Relaxed structures: Fm-3m Cu(111) on R-3 CaPtF6(12-32)

12 cells of Cu(111) on 1 of CaPtF6(12-32), with [10-1] along [2-201]; the film is strained by +2.9% and +0.4% in the plane and −1.0% along its normal. The learned potential PET-MAD placed the film on the substrate, for up to three pairs of terminations. DFT then relaxed up to 6 Å on each side of the interface, with the rest of the substrate held and the rest of the film rigid, and the same atoms of each slab alone.

The interface (12 Ca, 72 Cu, 72 F and 12 Pt atoms), relaxed in r2SCAN+rVV10:
168
Lattice="7.685 0 0 2.3397 8.9031 0 0 0 46.08" pbc="T T F"
F 2.44 6.225 7.134
F 7.499 6.769 7.949
F 9.304 8.85 7.963
Pt 9.299 7.024 8.65
F 3.867 0.51 8.778
Ca 5.672 7.256 9.154
F 3.431 7.234 9.339
F 1.224 1.139 9.477
F 2.972 3.144 9.494
F 1.569 5.308 9.562
Ca 6.758 1.123 10.081
F 8.409 7.9 10.18
Pt 2.967 1.415 10.274
F 7.036 3.335 10.5
F 6.673 6.039 10.648
F 4.742 1.658 11.01
F 4.544 4.574 10.975
F 5.281 8.496 11.112
Ca 2.381 4.566 11.601
F 2.088 2.293 11.746
Pt 6.286 4.558 11.821
F 7.492 0.6 12.168
F 2.671 6.781 12.151
F 8.046 4.637 12.622
F 7.756 7.787 12.653
F 5.89 3.074 12.99
F 5.535 5.806 13.095
Ca 5.681 8.025 13.401
Pt 9.524 8.025 13.401
F 3.655 1.333 13.756
F 3.154 4.081 13.833
F 1.092 2.356 14.192
F 3.588 8.239 14.23
F 9.21 6.514 14.589
F 6.369 0.359 14.665
Pt 2.841 2.57 15.021
Ca 6.683 2.57 15.021
F 6.997 4.782 15.376
F 6.496 7.53 15.453
F 4.59 2.784 15.85
F 4.433 5.804 15.811
F 2.527 1.059 16.208
F 2.026 3.807 16.285
Ca 2.34 6.019 16.64
Pt 6.182 6.019 16.64
F 2.654 8.23 16.995
F 7.498 2.075 17.072
F 5.435 0.35 17.43
F 7.931 6.233 17.469
F 5.869 4.508 17.827
F 5.367 7.255 17.904
Ca 3.342 0.564 18.259
Pt 7.184 0.564 18.259
F 3.655 2.776 18.614
F 3.154 5.524 18.691
F 1.092 3.798 19.05
F 1.248 0.778 19.088
F 9.21 7.956 19.447
F 6.369 1.801 19.523
Pt 2.841 4.012 19.879
Ca 6.683 4.012 19.879
F 6.997 6.224 20.234
F 4.156 0.069 20.311
F 4.59 4.227 20.708
F 4.433 7.247 20.669
F 2.527 2.501 21.066
F 2.026 5.249 21.143
Ca 2.358 7.467 21.376
Pt 6.176 7.438 21.48
F 7.633 4.119 21.774
F 7.931 7.573 22.274
F 0.502 0.414 22.39
F 5.95 2.209 22.502
F 5.901 5.965 22.673
F 5.377 8.667 22.79
Ca 3.793 2.112 23.033
Pt 7.691 2.018 23.454
Ca 8.149 5.351 23.476
F 2.346 6.853 23.469
F 4.997 0.706 24.302
F 1.832 1.69 24.281
Ca 3.674 8.31 24.53
F 7.301 3.59 24.562
F 4.54 3.433 24.74
F 2.204 4.493 24.743
F 4.508 6.208 24.818
F 7.395 6.886 24.948
F 9.476 8.577 25.845
Pt 3.75 4.784 25.877
Pt 7.521 8.562 25.896
F 5.566 8.572 26.033
F 5.283 1.321 26.947
F 2.888 6.166 26.979
F 3.06 3.414 27.133
F 5.31 5.012 27.074
F 7.752 7.45 27.521
Cu 2.933 1.446 29.018
Cu 0.421 1.48 28.997
Cu 5.541 1.474 28.954
Cu 1.615 3.682 28.967
Cu 4.195 3.656 29.007
Cu 6.784 3.666 28.995
Cu 7.982 5.839 29.046
Cu 5.401 5.909 28.974
Cu 2.837 5.968 28.996
Cu 4.064 8.187 29.02
Cu 9.254 8.196 29.046
Cu 6.534 8.171 29.094
Cu 0.459 0.006 31.016
Cu 3.019 0.007 31.038
Cu 1.699 2.239 31.002
Cu 4.264 2.215 30.98
Cu 6.801 2.207 30.986
Cu 5.476 4.439 30.976
Cu 8.054 4.43 30.998
Cu 2.924 4.461 30.975
Cu 4.154 6.668 30.986
Cu 6.7 6.651 31.005
Cu 9.268 6.675 31.002
Cu 7.923 8.902 31.007
Cu 1.733 0.728 33.025
Cu 4.302 0.731 33.034
Cu 6.859 0.725 33.031
Cu 8.083 2.945 33.016
Cu 2.971 2.953 33.015
Cu 5.525 2.952 33.02
Cu 1.632 5.171 33.022
Cu 4.192 5.176 33.02
Cu 6.753 5.164 33.016
Cu 2.86 7.399 33.023
Cu 5.413 7.398 33.028
Cu 7.978 7.395 33.02
Cu 0.461 1.454 35.046
Cu 3.023 1.454 35.046
Cu 5.585 1.454 35.046
Cu 1.687 3.679 35.046
Cu 4.248 3.679 35.046
Cu 6.81 3.679 35.046
Cu 2.912 5.905 35.046
Cu 5.474 5.905 35.046
Cu 8.035 5.905 35.046
Cu 4.137 8.131 35.046
Cu 6.699 8.131 35.046
Cu 9.261 8.131 35.046
Cu 1.747 2.204 37.058
Cu 4.309 2.204 37.058
Cu 6.871 2.204 37.058
Cu 2.973 4.43 37.058
Cu 5.534 4.43 37.058
Cu 8.096 4.43 37.058
Cu 4.198 6.656 37.058
Cu 6.76 6.656 37.058
Cu 9.321 6.656 37.058
Cu 2.862 8.882 37.058
Cu 5.423 8.882 37.058
Cu 7.985 8.882 37.058
Cu 1.803 0.724 39.058
Cu 4.364 0.724 39.058
Cu 6.926 0.724 39.058
Cu 3.028 2.949 39.058
Cu 5.59 2.949 39.058
Cu 8.151 2.949 39.058
Cu 1.692 5.175 39.058
Cu 4.253 5.175 39.058
Cu 6.815 5.175 39.058
Cu 2.917 7.401 39.058
Cu 5.479 7.401 39.058
Cu 8.04 7.401 39.058

The slab of R-3 CaPtF6(12-32) alone (12 Ca, 72 F and 12 Pt atoms), relaxed in r2SCAN+rVV10:
96
Lattice="7.685 0 0 2.3397 8.9031 0 0 0 34.56" pbc="T T F"
F 2.44 6.225 6.956
F 7.499 6.769 7.772
F 9.304 8.85 7.785
Pt 9.299 7.024 8.472
F 3.867 0.51 8.6
Ca 5.672 7.256 8.976
F 3.431 7.234 9.162
F 1.224 1.139 9.3
F 2.972 3.144 9.316
F 1.569 5.308 9.385
Ca 6.758 1.123 9.903
F 8.409 7.9 10.002
Pt 2.967 1.415 10.096
F 7.036 3.335 10.322
F 6.673 6.039 10.47
F 4.742 1.658 10.832
F 4.544 4.574 10.797
F 5.281 8.496 10.934
Ca 2.381 4.566 11.423
F 2.088 2.293 11.568
Pt 6.286 4.558 11.644
F 7.492 0.6 11.99
F 2.671 6.781 11.973
F 8.046 4.637 12.444
F 7.756 7.787 12.475
F 5.89 3.074 12.812
F 5.535 5.806 12.917
Ca 5.681 8.025 13.224
Pt 9.524 8.025 13.224
F 3.655 1.333 13.579
F 3.154 4.081 13.656
F 1.092 2.356 14.014
F 3.588 8.239 14.053
F 9.21 6.514 14.411
F 6.369 0.359 14.488
Pt 2.841 2.57 14.843
Ca 6.683 2.57 14.843
F 6.997 4.782 15.198
F 6.496 7.53 15.275
F 4.433 5.804 15.633
F 4.59 2.784 15.672
F 2.527 1.059 16.03
F 2.026 3.807 16.107
Ca 2.34 6.019 16.462
Pt 6.182 6.019 16.462
F 2.654 8.23 16.817
F 7.498 2.075 16.894
F 5.435 0.35 17.253
F 7.931 6.233 17.291
F 5.869 4.508 17.65
F 5.367 7.255 17.727
Ca 3.342 0.564 18.082
Pt 7.184 0.564 18.082
F 3.655 2.776 18.437
F 3.154 5.524 18.514
F 1.248 0.778 18.911
F 1.092 3.798 18.872
F 6.369 1.801 19.346
F 9.21 7.956 19.269
Pt 2.841 4.012 19.701
Ca 6.683 4.012 19.701
F 4.156 0.069 20.133
F 6.997 6.224 20.056
F 4.59 4.227 20.53
F 4.433 7.247 20.491
F 2.527 2.501 20.889
F 2.026 5.249 20.965
Ca 2.354 7.438 21.284
Pt 6.188 7.47 21.307
F 7.831 0.75 21.633
F 7.501 3.482 21.709
F 7.957 7.709 22.039
F 5.324 1.949 22.086
F 5.882 5.991 22.536
F 5.366 8.722 22.549
Pt 7.081 2.013 22.89
F 3.585 4.284 22.962
Ca 3.308 2.021 23.131
F 2.74 7.003 23.583
F 1.133 1.982 23.744
F 8.618 4.93 23.7
F 6.672 0.558 24.083
F 6.336 3.26 24.185
Pt 2.711 5.186 24.422
F 7.33 7.572 24.516
Ca 6.614 5.468 24.64
F 4.111 1.29 25.145
F 2.694 3.457 25.204
F 4.456 5.456 25.203
F 4.6 8.244 25.327
Ca 2.381 8.26 25.568
F 1.841 6.104 25.915
Pt 6.414 8.46 26.03
F 6.412 6.635 26.72
F 8.216 8.709 26.737
F 3.207 0.347 27.527

The strained slab of Fm-3m Cu(111) alone (72 Cu atoms), relaxed in r2SCAN+rVV10:
72
Lattice="7.685 0 0 2.3397 8.9031 0 0 0 23.04" pbc="T T F"
Cu 2.974 1.611 6.502
Cu 5.535 1.609 6.503
Cu 8.097 1.61 6.503
Cu 1.638 3.837 6.503
Cu 4.2 3.836 6.502
Cu 6.762 3.836 6.503
Cu 2.864 6.063 6.502
Cu 5.426 6.062 6.502
Cu 7.988 6.062 6.502
Cu 4.088 8.289 6.503
Cu 6.649 8.288 6.502
Cu 9.21 8.287 6.502
Cu 0.477 0.134 8.504
Cu 3.039 0.135 8.504
Cu 5.6 0.132 8.503
Cu 1.703 2.36 8.504
Cu 4.265 2.36 8.504
Cu 6.826 2.358 8.505
Cu 2.929 4.586 8.504
Cu 5.491 4.586 8.504
Cu 8.052 4.584 8.505
Cu 4.156 6.813 8.503
Cu 6.717 6.811 8.503
Cu 9.277 6.81 8.504
Cu 1.771 0.884 10.516
Cu 4.333 0.885 10.515
Cu 6.893 0.883 10.515
Cu 2.996 3.11 10.515
Cu 5.557 3.111 10.515
Cu 8.118 3.109 10.516
Cu 1.66 5.335 10.516
Cu 4.222 5.337 10.515
Cu 6.783 5.337 10.515
Cu 2.886 7.561 10.515
Cu 5.448 7.562 10.515
Cu 8.009 7.562 10.515
Cu 0.501 1.634 12.526
Cu 3.063 1.634 12.526
Cu 5.625 1.634 12.526
Cu 1.727 3.86 12.526
Cu 4.288 3.86 12.526
Cu 6.85 3.86 12.526
Cu 2.952 6.086 12.526
Cu 5.514 6.086 12.526
Cu 8.075 6.086 12.526
Cu 4.178 8.312 12.526
Cu 6.739 8.312 12.526
Cu 9.301 8.312 12.526
Cu 0.562 0.159 14.538
Cu 3.124 0.159 14.538
Cu 5.686 0.159 14.538
Cu 1.788 2.385 14.538
Cu 4.349 2.385 14.538
Cu 6.911 2.385 14.538
Cu 3.013 4.611 14.538
Cu 5.575 4.611 14.538
Cu 8.136 4.611 14.538
Cu 4.238 6.837 14.538
Cu 6.8 6.837 14.538
Cu 9.362 6.837 14.538
Cu 1.843 0.904 16.538
Cu 4.405 0.904 16.538
Cu 6.966 0.904 16.538
Cu 3.068 3.13 16.538
Cu 5.63 3.13 16.538
Cu 8.192 3.13 16.538
Cu 1.732 5.356 16.538
Cu 4.294 5.356 16.538
Cu 6.855 5.356 16.538
Cu 2.957 7.581 16.538
Cu 5.519 7.581 16.538
Cu 8.081 7.581 16.538
